Relaxed structures from a DFT study of GaMe2Cl adsorbed on α-cristobalite SiO2(101) with 4.9 single silanols per nm²

They can include metastable forms and reference structures, such as a clean host or a free molecule. Learned potentials proposed many of the starting structures, and made any amorphous part.

A slab (C2ClGaH22O64Si32), relaxed in r2SCAN+rVV10 with the first 40 atoms held:
122
Lattice="12.8567 0 0 -2.0524 12.6918 0 0 0 29" pbc="T T F"
H 7.08 2.814 5
H 3.353 5.987 5
H -0.375 9.16 5
H 8.755 12.333 5
H 1.73 0.184 5.474
H 10.859 3.357 5.474
H 7.132 6.53 5.474
H 3.405 9.703 5.474
O 5.86 1.102 6.332
O 2.133 4.275 6.332
O 11.262 7.448 6.332
O 7.535 10.621 6.332
Si 6.589 2.542 6.355
Si 2.862 5.715 6.355
Si -0.866 8.888 6.355
Si 8.264 12.061 6.355
Si 2.254 0.294 6.843
O 9.267 0.518 6.773
Si 11.383 3.467 6.843
O 5.539 3.691 6.773
Si 7.656 6.64 6.843
O 1.812 6.864 6.773
Si 3.929 9.813 6.843
O 10.941 10.037 6.773
O 0 2.816 6.898
O 9.129 5.989 6.898
O 5.402 9.162 6.898
O 1.675 12.335 6.898
Si 5.232 0.017 7.345
O 2.383 1.84 7.29
Si 1.505 3.19 7.345
O 11.512 5.013 7.29
Si 10.634 6.363 7.345
O 7.785 8.186 7.29
Si 6.907 9.536 7.345
O 4.058 11.358 7.29
O 7.806 2.577 7.414
O 4.078 5.75 7.414
O 0.351 8.923 7.414
O 9.48 12.096 7.414
Si 9.105 1.716 7.849
Si 10.783 11.24 7.849
O 10.404 2.677 7.865
Si 5.379 4.893 7.854
O 6.681 5.848 7.864
Si 1.645 8.064 7.852
O 2.953 9.014 7.865
O -0.775 12.199 7.861
O 5.255 0.658 8.825
O 1.535 3.842 8.819
O 10.62 7.01 8.823
O 6.942 10.153 8.836
O 8.915 1.116 9.337
O 1.4 7.49 9.341
O 10.617 10.666 9.345
O 5.217 4.32 9.359
O 0.041 2.201 10.212
Si 4.599 0.41 10.274
Si 0.85 3.602 10.253
O 9.188 5.399 10.316
Si 9.976 6.824 10.285
O 5.434 8.543 10.261
Si 6.274 9.929 10.287
O 1.781 11.676 10.255
O 3.577 1.616 10.611
O -0.16 4.816 10.583
O 8.975 8.028 10.644
O 5.277 11.166 10.591
Si 9.4 1.336 10.865
Si 5.652 4.549 10.902
Si 1.92 7.676 10.864
Si -1.762 10.911 10.874
O 3.386 7.028 11.007
O 10.874 0.742 11.12
O -0.3 10.284 11.139
O 9.508 2.918 11.187
O 7.126 3.945 11.204
O -1.623 12.486 11.211
O 5.765 6.112 11.278
O 2.062 9.236 11.254
O 5.766 0.446 11.396
Si 12.418 1.144 11.35
O 2.002 3.596 11.388
Si 8.684 4.283 11.36
O 11.169 6.828 11.372
Si 4.899 7.475 11.356
O 7.406 9.928 11.44
Si 1.253 10.629 11.385
Si 3.33 2.745 11.747
Si -0.397 5.933 11.732
O 8.352 0.586 11.841
O 4.592 3.755 11.83
O 0.897 6.893 11.85
Si 8.781 9.148 11.819
O 10.015 10.192 11.82
Si 5.033 12.269 11.75
O -0.227 1.83 12.815
O 5.038 8.186 12.807
O 9 4.853 12.891
O 1.492 11.293 12.852
H 9.937 5.072 13.067
O -0.832 5.194 13.123
H 0.667 1.768 13.178
O 2.986 2.045 13.175
H 2.396 11.243 13.193
O 4.692 11.542 13.164
H -0.441 4.336 13.324
O 8.757 8.519 13.292
H 5.104 10.688 13.338
H 3.423 1.215 13.39
H 5.382 7.63 13.525
H 8.081 7.906 13.618
H 6.069 3.252 13.84
H 7.501 2.209 13.966
C 6.932 3.002 14.456
Ga 8.054 4.557 14.772
Cl 6.794 6.454 14.759
H 6.573 2.617 15.412
H 10.126 5.821 15.52
H 10.346 4.079 15.782
C 9.634 4.904 15.849
H 9.355 5.03 16.896

A slab (C2ClGaH22O64Si32), relaxed in r2SCAN+rVV10 with the first 40 atoms held:
122
Lattice="12.8567 0 0 -2.0524 12.6918 0 0 0 29" pbc="T T F"
H 7.08 2.814 5
H 3.353 5.987 5
H -0.375 9.16 5
H 8.755 12.333 5
H 1.73 0.184 5.474
H 10.859 3.357 5.474
H 7.132 6.53 5.474
H 3.405 9.703 5.474
O 5.86 1.102 6.332
O 2.133 4.275 6.332
O 11.262 7.448 6.332
O 7.535 10.621 6.332
Si 6.589 2.542 6.355
Si 2.862 5.715 6.355
Si -0.866 8.888 6.355
Si 8.264 12.061 6.355
Si 2.254 0.294 6.843
O 9.267 0.518 6.773
Si 11.383 3.467 6.843
O 5.539 3.691 6.773
Si 7.656 6.64 6.843
O 1.812 6.864 6.773
Si 3.929 9.813 6.843
O 10.941 10.037 6.773
O 0 2.816 6.898
O 9.129 5.989 6.898
O 5.402 9.162 6.898
O 1.675 12.335 6.898
Si 5.232 0.017 7.345
O 2.383 1.84 7.29
Si 1.505 3.19 7.345
O 11.512 5.013 7.29
Si 10.634 6.363 7.345
O 7.785 8.186 7.29
Si 6.907 9.536 7.345
O 4.058 11.358 7.29
O 7.806 2.577 7.414
O 4.078 5.75 7.414
O 0.351 8.923 7.414
O 9.48 12.096 7.414
Si 9.109 1.72 7.849
Si 5.377 4.889 7.848
O 10.407 2.679 7.861
O 6.676 5.85 7.865
Si 1.653 8.066 7.854
O 2.954 9.021 7.864
Si 10.774 11.237 7.851
O -0.775 12.187 7.865
O 5.267 0.635 8.836
O 1.527 3.832 8.825
O 10.664 7.014 8.819
O 6.892 10.183 8.823
O 8.942 1.146 9.345
O 5.188 4.288 9.337
O 10.527 10.664 9.341
O 1.492 7.492 9.358
O 9.171 5.373 10.213
Si 4.599 0.411 10.287
O 0.105 2.156 10.255
Si 0.871 3.583 10.274
Si 9.979 6.774 10.253
O 5.462 8.572 10.318
Si 6.249 9.997 10.286
O 1.707 11.718 10.26
O 3.601 1.647 10.591
O -0.152 4.788 10.611
O 8.969 7.988 10.582
O 5.246 11.2 10.645
Si 9.419 1.391 10.875
Si 5.673 4.508 10.864
Si 1.925 7.722 10.903
Si 11.049 10.848 10.863
O -0.342 10.2 11.002
O 10.881 0.764 11.14
O 7.146 3.914 11.12
O 9.558 2.966 11.212
O 5.781 6.09 11.186
O 3.4 7.12 11.207
O 2.036 9.286 11.276
O -1.666 12.408 11.253
O 5.731 0.411 11.438
Si 12.434 1.109 11.385
O 2.037 3.619 11.396
Si 8.69 4.316 11.351
O 11.132 6.769 11.388
Si 4.958 7.455 11.363
O 7.443 10.003 11.371
Si 1.17 10.649 11.354
Si 3.357 2.751 11.75
Si -0.397 5.918 11.747
Si 8.733 9.106 11.731
O 8.339 0.672 11.821
O 4.625 3.758 11.84
O 0.865 6.928 11.83
O 10.027 10.064 11.85
Si 5.053 12.321 11.819
O 8.902 5.001 12.816
O 1.305 11.358 12.805
O -0.183 1.774 12.852
O 5.28 8.022 12.894
H 6.218 8.237 13.068
O 8.294 8.367 13.121
H 0.72 1.724 13.193
O 3.015 2.023 13.163
H 9.796 4.941 13.178
O -0.741 5.218 13.175
H 3.43 1.171 13.339
H 8.69 7.512 13.324
O 5.026 11.691 13.293
H -0.306 4.386 13.388
H 1.648 10.8 13.523
H 4.351 11.073 13.612
H 2.393 6.379 13.801
H 3.827 5.352 14.012
C 3.232 6.153 14.457
Cl 3.054 9.608 14.74
Ga 4.331 7.723 14.774
H 2.838 5.791 15.408
H 6.362 9.03 15.556
H 6.631 7.29 15.787
C 5.895 8.093 15.865
H 5.608 8.19 16.912

A slab (C2ClGaH22O64Si32), relaxed in r2SCAN+rVV10 with the first 40 atoms held:
122
Lattice="12.8567 0 0 -2.0524 12.6918 0 0 0 29" pbc="T T F"
H 7.08 2.814 5
H 3.353 5.987 5
H -0.375 9.16 5
H 8.755 12.333 5
H 1.73 0.184 5.474
H 10.859 3.357 5.474
H 7.132 6.53 5.474
H 3.405 9.703 5.474
O 5.86 1.102 6.332
O 2.133 4.275 6.332
O 11.262 7.448 6.332
O 7.535 10.621 6.332
Si 6.589 2.542 6.355
Si 2.862 5.715 6.355
Si -0.866 8.888 6.355
Si 8.264 12.061 6.355
Si 2.254 0.294 6.843
O 9.267 0.518 6.773
Si 11.383 3.467 6.843
O 5.539 3.691 6.773
Si 7.656 6.64 6.843
O 1.812 6.864 6.773
Si 3.929 9.813 6.843
O 10.941 10.037 6.773
O 0 2.816 6.898
O 9.129 5.989 6.898
O 5.402 9.162 6.898
O 1.675 12.335 6.898
Si 5.232 0.017 7.345
O 2.383 1.84 7.29
Si 1.505 3.19 7.345
O 11.512 5.013 7.29
Si 10.634 6.363 7.345
O 7.785 8.186 7.29
Si 6.907 9.536 7.345
O 4.058 11.358 7.29
O 7.806 2.577 7.414
O 4.078 5.75 7.414
O 0.351 8.923 7.414
O 9.48 12.096 7.414
Si 1.643 8.062 7.848
Si 10.785 11.24 7.846
Si 9.106 1.72 7.857
O 10.409 2.674 7.863
Si 5.377 4.892 7.856
O 6.68 5.848 7.863
O 2.954 9.011 7.866
O -0.774 12.197 7.864
O 5.264 0.665 8.819
O 1.535 3.832 8.822
O 10.669 7.015 8.818
O 6.902 10.128 8.854
O 1.367 7.475 9.322
O 10.618 10.662 9.345
O 8.934 1.166 9.368
O 5.194 4.32 9.356
O 0.121 2.131 10.229
O 9.246 5.299 10.197
O 1.858 11.628 10.242
Si 4.631 0.386 10.272
Si 0.885 3.558 10.267
Si 10.02 6.717 10.254
Si 6.289 9.908 10.333
O 5.512 8.497 10.401
O 3.572 1.555 10.624
O -0.154 4.741 10.622
O 8.971 7.896 10.619
O 5.31 11.132 10.705
Si 1.937 7.624 10.829
Si 9.431 1.363 10.901
Si 5.675 4.507 10.893
O 3.396 6.948 10.884
Si -1.707 10.861 10.861
O 10.904 0.745 11.125
O 7.162 3.911 11.105
O -0.237 10.255 11.089
O 2.111 9.178 11.23
O 9.545 2.925 11.306
O 5.776 6.059 11.318
O -1.63 12.416 11.275
O 5.804 0.45 11.377
Si 12.452 1.106 11.377
O 2.052 3.578 11.386
Si 8.7 4.298 11.359
O 11.176 6.751 11.38
Si 4.86 7.394 11.405
O 7.507 9.925 11.416
Si 1.321 10.578 11.363
Si 8.839 9.074 11.706
Si 3.362 2.702 11.752
O 4.649 3.675 11.829
Si -0.368 5.879 11.756
O 0.915 6.857 11.827
O 10.117 10.036 11.798
Si 5.059 12.295 11.813
O 8.4 0.581 11.866
O -0.182 1.794 12.837
O 8.9 5.064 12.793
O 1.536 11.231 12.837
O 4.679 7.936 12.901
H 0.721 1.745 13.183
O 2.992 2.011 13.181
H 9.789 4.998 13.171
O -0.742 5.186 13.18
H 8.629 7.376 13.205
O 8.686 8.345 13.193
H 2.432 11.18 13.199
O 4.66 11.691 13.257
H 3.442 1.194 13.414
H -0.353 4.327 13.376
H 5.346 8.36 13.462
H 5.269 11.129 13.766
H 8.794 11.527 13.821
H 10.359 10.998 14.465
C 9.292 11.064 14.674
Cl 6.252 9.591 15.005
Ga 8.516 9.327 15.066
H 9.145 11.716 15.537
H 8.267 6.967 15.945
H 9.961 7.489 16.067
C 8.924 7.803 16.194
H 8.767 8.047 17.245

A slab (C2ClGaH22O64Si32), relaxed in r2SCAN+rVV10 with the first 40 atoms held:
122
Lattice="12.8567 0 0 -2.0524 12.6918 0 0 0 29" pbc="T T F"
H 7.08 2.814 5
H 3.353 5.987 5
H -0.375 9.16 5
H 8.755 12.333 5
H 1.73 0.184 5.474
H 10.859 3.357 5.474
H 7.132 6.53 5.474
H 3.405 9.703 5.474
O 5.86 1.102 6.332
O 2.133 4.275 6.332
O 11.262 7.448 6.332
O 7.535 10.621 6.332
Si 6.589 2.542 6.355
Si 2.862 5.715 6.355
Si -0.866 8.888 6.355
Si 8.264 12.061 6.355
Si 2.254 0.294 6.843
O 9.267 0.518 6.773
Si 11.383 3.467 6.843
O 5.539 3.691 6.773
Si 7.656 6.64 6.843
O 1.812 6.864 6.773
Si 3.929 9.813 6.843
O 10.941 10.037 6.773
O 0 2.816 6.898
O 9.129 5.989 6.898
O 5.402 9.162 6.898
O 1.675 12.335 6.898
Si 5.232 0.017 7.345
O 2.383 1.84 7.29
Si 1.505 3.19 7.345
O 11.512 5.013 7.29
Si 10.634 6.363 7.345
O 7.785 8.186 7.29
Si 6.907 9.536 7.345
O 4.058 11.358 7.29
O 7.806 2.577 7.414
O 4.078 5.75 7.414
O 0.351 8.923 7.414
O 9.48 12.096 7.414
Si 1.645 8.063 7.848
Si 10.776 11.237 7.848
Si 9.108 1.72 7.852
O 10.409 2.675 7.865
Si 5.378 4.896 7.86
O 6.683 5.846 7.863
O 2.953 9.014 7.867
O -0.774 12.189 7.864
O 1.538 3.837 8.818
O 10.655 7.008 8.822
O 6.993 10.157 8.826
O 5.236 0.607 8.858
O 1.403 7.474 9.331
O 10.536 10.661 9.331
O 8.93 1.151 9.356
O 5.191 4.38 9.383
O 0.137 2.115 10.214
O 9.247 5.309 10.234
O 5.525 8.462 10.199
Si 4.611 0.357 10.33
Si 0.882 3.552 10.258
Si 10.008 6.74 10.271
Si 6.33 9.866 10.256
O 1.739 11.658 10.327
O 5.298 11.081 10.547
O -0.168 4.725 10.61
O 8.975 7.923 10.636
O 3.649 1.59 10.723
Si 11.067 10.832 10.849
Si 9.434 1.35 10.884
Si 5.672 4.573 10.921
Si 1.91 7.64 10.855
O 3.393 7.016 10.997
O -0.334 10.156 10.978
O 10.909 0.749 11.113
O 7.146 3.959 11.132
O -1.626 12.391 11.246
O 9.505 2.906 11.298
Si 4.896 7.49 11.333
O 2.043 9.192 11.278
O 5.806 0.312 11.437
Si 12.467 1.086 11.359
O 2.05 3.586 11.371
Si 8.698 4.302 11.384
O 5.761 6.126 11.382
O 11.183 6.752 11.38
O 7.441 9.872 11.423
Si 1.177 10.557 11.383
Si 5.115 12.189 11.698
O 8.394 0.53 11.826
Si 3.372 2.767 11.805
Si -0.383 5.858 11.751
O 0.91 6.827 11.832
Si 8.793 9.046 11.799
O 10.024 10.089 11.826
O 4.644 3.762 11.868
O 4.99 8.382 12.701
O -0.166 1.778 12.817
O 8.893 5.002 12.841
O 1.289 11.185 12.866
H 5.106 10.344 12.96
O 5.013 11.31 13.104
H 0.727 1.716 13.185
H 9.799 5.042 13.179
O -0.749 5.147 13.168
O 2.978 2.179 13.264
H -0.395 4.266 13.329
H 8.438 7.436 13.305
O 8.67 8.368 13.257
H 4.359 8.271 13.428
H 1.679 10.633 13.566
H 3.624 1.665 13.764
H 4.521 0.113 14.1
H 5.837 1.273 14.473
C 5.265 0.418 14.839
Cl 3.093 9.666 14.98
Ga 4.369 11.558 15.082
H 6.476 10.295 15.664
H 4.77 0.695 15.77
H 6.685 12.018 16.017
C 5.989 11.18 16.075
H 5.762 10.991 17.125

A slab (C2ClGaH22O64Si32), relaxed in r2SCAN+rVV10 with the first 40 atoms held:
122
Lattice="12.8567 0 0 -2.0524 12.6918 0 0 0 29" pbc="T T F"
H 7.08 2.814 5
H 3.353 5.987 5
H -0.375 9.16 5
H 8.755 12.333 5
H 1.73 0.184 5.474
H 10.859 3.357 5.474
H 7.132 6.53 5.474
H 3.405 9.703 5.474
O 5.86 1.102 6.332
O 2.133 4.275 6.332
O 11.262 7.448 6.332
O 7.535 10.621 6.332
Si 6.589 2.542 6.355
Si 2.862 5.715 6.355
Si -0.866 8.888 6.355
Si 8.264 12.061 6.355
Si 2.254 0.294 6.843
O 9.267 0.518 6.773
Si 11.383 3.467 6.843
O 5.539 3.691 6.773
Si 7.656 6.64 6.843
O 1.812 6.864 6.773
Si 3.929 9.813 6.843
O 10.941 10.037 6.773
O 0 2.816 6.898
O 9.129 5.989 6.898
O 5.402 9.162 6.898
O 1.675 12.335 6.898
Si 5.232 0.017 7.345
O 2.383 1.84 7.29
Si 1.505 3.19 7.345
O 11.512 5.013 7.29
Si 10.634 6.363 7.345
O 7.785 8.186 7.29
Si 6.907 9.536 7.345
O 4.058 11.358 7.29
O 7.806 2.577 7.414
O 4.078 5.75 7.414
O 0.351 8.923 7.414
O 9.48 12.096 7.414
Si 10.775 11.238 7.85
Si 9.107 1.72 7.852
O 10.408 2.677 7.862
Si 5.377 4.89 7.853
O 6.68 5.846 7.864
Si 1.649 8.065 7.853
O 2.953 9.017 7.866
O -0.774 12.188 7.865
O 5.268 0.644 8.83
O 1.557 3.829 8.822
O 10.67 7.007 8.823
O 6.911 10.178 8.825
O 5.178 4.308 9.347
O 10.53 10.674 9.342
O 8.934 1.16 9.355
O 1.451 7.502 9.363
O 0.092 2.174 10.237
O 9.202 5.354 10.229
O 1.713 11.712 10.239
Si 4.606 0.406 10.28
Si 0.892 3.582 10.261
Si 9.997 6.763 10.263
O 5.471 8.53 10.266
Si 6.259 9.948 10.281
O 3.605 1.636 10.598
O -0.108 4.817 10.569
O 8.993 7.973 10.606
O 5.25 11.155 10.634
Si 9.405 1.381 10.89
Si 5.661 4.527 10.879
Si 1.938 7.732 10.888
Si 11.042 10.866 10.864
O -0.349 10.214 11.013
O 10.879 0.774 11.142
O 7.138 3.921 11.108
O 3.398 7.111 11.148
O 5.773 6.095 11.234
O 9.532 2.951 11.263
O 2.021 9.29 11.289
Si 1.167 10.666 11.348
O -1.666 12.429 11.254
O 5.748 0.393 11.418
Si 12.43 1.128 11.373
O 2.037 3.604 11.402
Si 8.676 4.313 11.362
O 11.165 6.762 11.39
Si 4.955 7.477 11.391
O 7.44 9.955 11.384
Si -0.369 5.904 11.731
O 8.342 0.625 11.832
Si 3.363 2.739 11.758
O 4.621 3.752 11.848
Si 8.748 9.09 11.758
O 10.021 10.088 11.848
Si 5.053 12.274 11.8
O 0.888 6.944 11.877
O -0.179 1.825 12.829
O 8.874 5.018 12.823
O 1.306 11.406 12.783
O 5.142 8.104 12.87
O -0.657 5.14 13.142
H 0.723 1.756 13.173
O 3.01 2.003 13.165
H -0.378 4.217 13.202
H 9.744 4.905 13.224
H 6.04 8.233 13.201
O 8.414 8.357 13.17
H 3.397 1.132 13.316
H 8.704 7.444 13.278
O 4.967 11.623 13.27
H 4.446 10.827 13.423
H 1.57 10.842 13.535
H -0.827 8.729 13.603
H 3.008 5.913 13.767
Ga 1.209 7.507 14.46
C -0.623 8.138 14.499
C 2.337 5.947 14.627
H 11.521 7.316 14.55
H 1.761 5.024 14.667
Cl 2.518 9.32 14.702
H -0.758 8.788 15.365
H 2.95 6.034 15.525
